Relaxed structures from a DFT study of gaseous C6F14; name: perfluorohexane

They can include metastable forms and fragments. An ion may have rearranged or come apart. Learned potentials proposed many of the starting structures.

The neutral form of the molecule with SMILES FC(F)(F)C(F)(F)C(F)(F)C(F)(F)C(F)(F)C(F)(F)F (6 C and 14 F atoms, singlet), relaxed in ωB97X-D3(BJ):
20
pbc="F F F"
F -3.19 0.048 -1.793
C -3.25 0.184 -0.465
F -4.194 1.078 -0.164
F -3.581 -0.987 0.082
C -1.88 0.692 0.093
F -1.742 1.98 -0.269
F -1.932 0.611 1.438
C -0.644 -0.114 -0.431
F -0.946 -1.428 -0.425
F -0.393 0.273 -1.697
C 0.643 0.105 0.436
F 0.727 1.406 0.778
F 0.537 -0.638 1.556
C 1.959 -0.292 -0.312
F 2.27 0.681 -1.187
F 1.765 -1.447 -0.981
C 3.188 -0.495 0.635
F 3.301 0.535 1.479
F 4.294 -0.567 -0.109
F 3.068 -1.624 1.334

The cation of the molecule with SMILES FC(F)(F)C(F)(F)C(F)(F)C(F)(F)C(F)(F)C(F)(F)F (6 C and 14 F atoms, charge +1, doublet), relaxed in ωB97X-D3(BJ):
20
pbc="F F F"
F -2.852 -0.294 -2.265
C -3.137 -0.473 -0.982
F -4.281 0.106 -0.672
F -3.172 -1.763 -0.691
C -2.01 0.23 -0.093
F -2.065 1.541 -0.246
F -2.161 -0.113 1.175
C -0.547 -0.257 -0.616
F -0.466 -1.554 -0.716
F -0.229 0.347 -1.726
C 0.547 0.221 0.618
F 0.283 1.45 0.963
F 0.397 -0.616 1.605
C 2.024 0.114 -0.055
F 2.15 1.122 -0.898
F 2.14 -1.049 -0.675
C 3.126 0.224 1.098
F 2.859 1.283 1.851
F 4.292 0.361 0.498
F 3.101 -0.879 1.827

The anion of the molecule with SMILES FC(F)(F)C(F)(F)C(F)(F)C(F)(F)C(F)(F)C(F)(F)F (6 C and 14 F atoms, charge -1, doublet), relaxed in ωB97X-D3(BJ):
20
pbc="F F F"
F -3.008 -1.585 -1.315
C -2.91 -1.451 0.011
F -4.138 -1.176 0.493
F -2.523 -2.615 0.539
C -1.944 -0.285 0.399
F -2.584 0.862 0.084
F -1.799 -0.345 1.743
C -0.549 -0.345 -0.32
F -0.179 -1.64 -0.322
F -0.753 0.072 -1.584
C 0.56 0.526 0.373
F -0.11 1.674 0.805
F 0.946 -0.136 1.493
C 1.729 0.871 -0.471
F 1.442 1.804 -1.414
F 2.081 -0.722 -1.658
C 3.083 1.052 0.125
F 3.135 2.079 1.056
F 3.985 1.39 -0.814
F 3.535 -0.031 0.777

The neutral form of the molecule with SMILES F[C](C(F)(F)F)C(F)(F)C(F)(F)C(F)(F)C(F)(F)F (6 C and 13 F atoms, doublet), relaxed in ωB97X-D3(BJ):
19
pbc="F F F"
F -2.174 1.004 1.836
C -2.018 0.751 0.548
C -3.01 -0.242 -0.009
F -2.888 -0.356 -1.335
F -4.26 0.149 0.281
F -2.833 -1.462 0.536
C -0.65 1.068 -0.019
F -0.158 2.141 0.641
F -0.759 1.366 -1.331
C 0.364 -0.115 0.146
F -0.006 -1.094 -0.708
F 0.251 -0.578 1.409
C 1.857 0.267 -0.111
F 1.938 1.07 -1.19
F 2.323 0.926 0.966
C 2.794 -0.96 -0.362
F 2.615 -1.883 0.587
F 4.062 -0.547 -0.331
F 2.552 -1.505 -1.554

The cation of the molecule with SMILES F[C](C(F)(F)F)C(F)(F)C(F)(F)C(F)(F)C(F)(F)F (6 C and 13 F atoms, charge +1, singlet), relaxed in ωB97X-D3(BJ):
19
pbc="F F F"
F -0.681 -1.081 -1.553
C 0.383 -0.859 -0.786
C 1.588 -1.721 -1.291
F 2.634 -1.547 -0.487
F 1.896 -1.357 -2.527
F 1.216 -2.996 -1.271
C 0.625 0.667 -0.638
F 1.018 1.193 -1.794
F 1.58 0.844 0.301
C -0.642 1.475 -0.154
F -0.2 2.636 0.346
F -1.459 1.696 -1.183
C -1.549 0.819 0.967
F -2.393 -0.064 0.456
F -2.215 1.782 1.621
C -0.794 0.099 2.131
F 0.234 0.573 2.645
F -1.32 -0.866 2.711
F 0.08 -1.293 0.508

The anion of the molecule with SMILES F[C](C(F)(F)F)C(F)(F)C(F)(F)C(F)(F)C(F)(F)F (6 C and 13 F atoms, charge -1, singlet), relaxed in ωB97X-D3(BJ):
19
pbc="F F F"
F 1.753 -1.138 0.995
C 1.417 0.054 0.298
C 2.655 0.82 0.08
F 3.259 1.164 1.259
F 2.441 1.974 -0.602
F 3.675 0.183 -0.616
C 0.586 -0.262 -0.86
F 1.176 -1.006 -1.924
F 0.134 0.873 -1.49
C -0.685 -1.105 -0.532
F -1.467 -1.166 -1.646
F -0.36 -2.377 -0.207
C -1.609 -0.597 0.625
F -2.717 -1.398 0.603
F -1.022 -0.762 1.82
C -2.157 0.864 0.552
F -1.231 1.784 0.766
F -2.746 1.093 -0.63
F -3.101 1 1.51

The neutral form of the molecule with SMILES F[C](C(F)(F)C(F)(F)F)C(F)(F)C(F)(F)C(F)(F)F (6 C and 13 F atoms, doublet), relaxed in ωB97X-D3(BJ):
19
pbc="F F F"
F -0.542 -1.314 1.562
C -0.483 -0.41 0.601
C -1.539 -0.515 -0.471
F -1.089 0.021 -1.628
F -1.824 -1.822 -0.675
C -2.878 0.197 -0.104
F -3.781 0.024 -1.067
F -3.353 -0.312 1.039
F -2.664 1.506 0.066
C 0.547 0.675 0.784
F 0.272 1.72 -0.026
F 0.504 1.104 2.072
C 2.025 0.229 0.534
F 2.308 -0.774 1.392
F 2.834 1.273 0.792
C 2.343 -0.281 -0.904
F 1.574 -1.341 -1.194
F 3.622 -0.652 -0.963
F 2.124 0.671 -1.81

The cation of the molecule with SMILES F[C](C(F)(F)C(F)(F)F)C(F)(F)C(F)(F)C(F)(F)F (6 C and 13 F atoms, charge +1, singlet), relaxed in ωB97X-D3(BJ):
19
pbc="F F F"
F -0.61 1.544 0.414
C -0.316 0.283 0.127
C -1.56 -0.655 0.255
F -1.703 -0.95 1.556
F -1.304 -1.773 -0.443
C -2.884 -0.012 -0.284
F -3.295 0.945 0.539
F -3.809 -0.954 -0.38
F -2.644 0.51 -1.494
C 0.93 -0.164 0.956
F 1.078 -1.496 0.883
F 0.855 0.238 2.215
C 2.234 0.464 0.329
F 3.317 -0.064 0.899
F 2.229 1.787 0.426
C 2.351 0.116 -1.191
F 2.465 -1.064 -1.571
F 0.146 0.239 -1.192
F 2.521 1.004 -2.044

The anion of the molecule with SMILES F[C](C(F)(F)C(F)(F)F)C(F)(F)C(F)(F)C(F)(F)F (6 C and 13 F atoms, charge -1, singlet), relaxed in ωB97X-D3(BJ):
19
pbc="F F F"
F -0.682 -1.365 -0.484
C -0.446 -0.091 0.1
C -1.691 0.405 0.7
F -1.526 1.645 1.253
F -2.799 0.548 -0.167
C -2.262 -0.494 1.841
F -3.346 0.091 2.403
F -2.649 -1.702 1.405
F -1.366 -0.676 2.822
C 0.266 0.763 -0.849
F -0.433 1.178 -2.017
F 0.655 1.948 -0.278
C 1.558 0.118 -1.449
F 2.26 1.086 -2.103
F 1.265 -0.843 -2.353
C 2.549 -0.51 -0.422
F 2.847 0.345 0.562
F 3.706 -0.803 -1.065
F 2.094 -1.644 0.102

The neutral form of the molecule with SMILES F[C](F)C(F)(F)C(F)(F)C(F)(F)C(F)(F)C(F)(F)F (6 C and 13 F atoms, doublet), relaxed in ωB97X-D3(BJ):
19
pbc="F F F"
F -3.119 2.183 -1.072
C -3.268 0.918 -0.715
F -3.888 0.793 0.444
C -2.036 0.04 -0.909
F -1.749 0.001 -2.227
F -2.336 -1.203 -0.474
C -0.768 0.551 -0.141
F -0.287 1.627 -0.796
F -1.156 0.932 1.095
C 0.365 -0.52 0.001
F 0.478 -1.197 -1.158
F 0.021 -1.38 0.98
C 1.759 0.105 0.343
F 2.282 0.635 -0.778
F 1.602 1.078 1.263
C 2.792 -0.921 0.913
F 2.838 -2.012 0.144
F 2.471 -1.275 2.158
F 4 -0.352 0.93

The cation of the molecule with SMILES F[C](F)C(F)(F)C(F)(F)C(F)(F)C(F)(F)C(F)(F)F (6 C and 13 F atoms, charge +1, singlet), relaxed in ωB97X-D3(BJ):
19
pbc="F F F"
F 1.925 2.424 -0.981
C 1.96 1.182 -1.071
F 2.106 0.701 -2.208
C 2.059 0.284 0.205
F 3.168 0.685 0.831
F 2.174 -0.967 -0.212
C 0.811 0.495 1.149
F 0.931 1.742 1.63
F 0.892 -0.391 2.133
C -0.552 0.415 0.364
F -0.189 0.771 -0.945
F -1.379 1.34 0.816
C -1.247 -0.982 0.342
F -1.727 -1.196 1.572
F -0.31 -1.904 0.045
C -2.413 -1.118 -0.696
F -1.918 -1.04 -1.935
F -2.992 -2.296 -0.523
F -3.3 -0.143 -0.514

The anion of the molecule with SMILES F[C](F)C(F)(F)C(F)(F)C(F)(F)C(F)(F)C(F)(F)F (6 C and 13 F atoms, charge -1, singlet), relaxed in ωB97X-D3(BJ):
19
pbc="F F F"
F 3.52 -1.328 0.244
C 2.459 -0.542 -0.282
F 3.146 0.563 -0.866
C 1.804 0.038 0.953
F 2.62 0.695 1.871
F 1.217 -0.973 1.674
C 0.674 1.065 0.652
F 1.197 2.222 0.187
F 0.033 1.362 1.818
C -0.441 0.677 -0.38
F 0.053 0.658 -1.625
F -1.362 1.691 -0.327
C -1.243 -0.644 -0.132
F -1.592 -0.739 1.172
F -0.522 -1.714 -0.48
C -2.583 -0.723 -0.941
F -2.394 -0.459 -2.239
F -3.077 -1.967 -0.836
F -3.507 0.119 -0.464
